Relaxed structures from a DFT study of SiSiSi adsorbed on Mo(321)

They can include metastable forms and reference structures, such as a clean host or a free molecule. Learned potentials proposed many of the starting structures, and made any amorphous part.

A slab (Mo66Si3), relaxed in rev-vdW-DF2 with the first 30 atoms held:
69
Lattice="9.9571 0 0 -1.9914 11.1768 0 0 0 22.5" pbc="T T F"
Mo 0 0 6
Mo 7.966 1.863 6
Mo 5.974 3.726 6
Mo 3.983 5.588 6
Mo 1.991 7.451 6
Mo 0 9.314 6
Mo 2.987 0.532 6.841
Mo 0.996 2.395 6.841
Mo 8.961 4.258 6.841
Mo 6.97 6.121 6.841
Mo 4.978 7.983 6.841
Mo 2.987 9.846 6.841
Mo 5.974 1.065 7.683
Mo 3.983 2.927 7.683
Mo 1.991 4.79 7.683
Mo 0 6.653 7.683
Mo 7.966 8.516 7.683
Mo 5.974 10.379 7.683
Mo 8.961 1.597 8.525
Mo 6.97 3.46 8.525
Mo 4.978 5.322 8.525
Mo 2.987 7.185 8.525
Mo 0.996 9.048 8.525
Mo -0.996 10.911 8.525
Mo 3.983 0.266 9.366
Mo 1.991 2.129 9.366
Mo 0 3.992 9.366
Mo 7.966 5.854 9.366
Mo 5.974 7.717 9.366
Mo 3.983 9.58 9.366
Mo 6.986 0.798 10.219
Mo 4.995 2.659 10.229
Mo 3.006 4.512 10.219
Mo 1.004 6.38 10.181
Mo -0.992 8.242 10.18
Mo 6.974 10.118 10.185
Mo 0.049 1.319 11.079
Mo 8.011 3.176 11.076
Mo 6.011 5.041 11.088
Mo 4.032 6.904 11.072
Mo 2.045 8.773 11.064
Mo 0.053 10.628 11.057
Mo 3.03 1.816 11.942
Mo 1.035 3.685 11.92
Mo -0.972 5.561 11.904
Mo 7.012 7.438 11.884
Mo 5.024 9.295 11.912
Mo 3.042 11.144 11.918
Mo 1.963 6.128 12.645
Mo -0.033 8.002 12.651
Mo 7.935 9.869 12.658
Mo 7.967 0.555 12.762
Mo 5.998 2.406 12.787
Mo 4.022 4.247 12.809
Mo 0.955 1.039 13.549
Mo 8.974 2.933 13.506
Mo 7.001 4.812 13.511
Mo 5.004 6.67 13.572
Mo 2.979 8.482 13.61
Mo 1.003 10.355 13.589
Mo 6 9.07 14.249
Mo 3.987 10.901 14.229
Mo 3.959 1.567 14.258
Mo 2.016 3.448 14.27
Mo 0.075 5.361 14.297
Mo 8.027 7.192 14.283
Si 2.995 5.793 14.928
Si -1.02 9.54 14.947
Si 0.895 7.77 15.004

A slab (Mo66Si3), relaxed in rev-vdW-DF2 with the first 30 atoms held:
69
Lattice="9.9571 0 0 -1.9914 11.1768 0 0 0 22.5" pbc="T T F"
Mo 0 0 6
Mo 7.966 1.863 6
Mo 5.974 3.726 6
Mo 3.983 5.588 6
Mo 1.991 7.451 6
Mo 0 9.314 6
Mo 2.987 0.532 6.841
Mo 0.996 2.395 6.841
Mo 8.961 4.258 6.841
Mo 6.97 6.121 6.841
Mo 4.978 7.983 6.841
Mo 2.987 9.846 6.841
Mo 5.974 1.065 7.683
Mo 3.983 2.927 7.683
Mo 1.991 4.79 7.683
Mo 0 6.653 7.683
Mo 7.966 8.516 7.683
Mo 5.974 10.379 7.683
Mo 8.961 1.597 8.525
Mo 6.97 3.46 8.525
Mo 4.978 5.322 8.525
Mo 2.987 7.185 8.525
Mo 0.996 9.048 8.525
Mo -0.996 10.911 8.525
Mo 3.983 0.266 9.366
Mo 1.991 2.129 9.366
Mo 0 3.992 9.366
Mo 7.966 5.854 9.366
Mo 5.974 7.717 9.366
Mo 3.983 9.58 9.366
Mo 6.98 0.8 10.217
Mo 4.992 2.657 10.222
Mo 3.006 4.521 10.234
Mo 1.022 6.371 10.223
Mo -0.988 8.242 10.183
Mo 6.975 10.106 10.186
Mo 0.039 10.633 11.03
Mo 0.039 1.321 11.071
Mo 8 3.181 11.072
Mo 6.016 5.029 11.077
Mo 4.03 6.899 11.08
Mo 2.037 8.767 11.051
Mo 3.013 1.832 11.928
Mo 1.034 3.687 11.929
Mo -0.956 5.558 11.907
Mo 7.002 7.423 11.897
Mo 5.024 9.317 11.895
Mo 3.034 11.155 11.898
Mo 7.934 9.859 12.649
Mo -0.006 7.978 12.679
Mo 7.979 0.557 12.75
Mo 5.969 2.388 12.79
Mo 4.004 4.241 12.787
Mo 2.034 6.107 12.835
Mo 0.948 1.068 13.544
Mo 8.917 2.922 13.491
Mo 6.96 4.799 13.504
Mo 5.031 6.672 13.503
Mo 3.029 8.5 13.52
Mo 0.951 10.394 13.522
Mo 6.002 9.072 14.249
Mo 3.93 1.565 14.271
Mo 1.969 3.395 14.259
Mo 0.009 5.318 14.277
Mo 8.047 7.185 14.294
Mo 3.989 10.872 14.271
Si -0.994 9.494 14.924
Si 1.039 7.649 15.018
Si 2.221 9.741 15.712
